Relaxed crystal structures

Sc2IrO6 (P-31m), relaxed in r2SCAN:
{"group": "P-31m", "cell": {"a": 5.194, "c": 4.312}, "sites": [["Ir", "1a", 0, 0, 0], ["Sc", "2d", "1/3", "2/3", 0.5], ["O", "6k", 0.3102, 0, 0.2479]]}

Sc2IrO6 (P312), relaxed in r2SCAN:
{"group": "P312", "cell": {"a": 5.149, "c": 4.537}, "sites": [["Ir", "1a", 0, 0, 0], ["Sc", "1c", "1/3", "2/3", 0], ["Sc", "1f", "2/3", "1/3", 0.5], ["O", "6l", 0.3126, 0.0026, 0.2369]]}

Lu2IrO6 (P312), relaxed in r2SCAN:
{"group": "P312", "cell": {"a": 5.321, "c": 4.702}, "sites": [["Ir", "1a", 0, 0, 0], ["Lu", "1c", "1/3", "2/3", 0], ["Lu", "1f", "2/3", "1/3", 0.5], ["O", "6l", 0.3033, 0.0055, 0.2324]]}
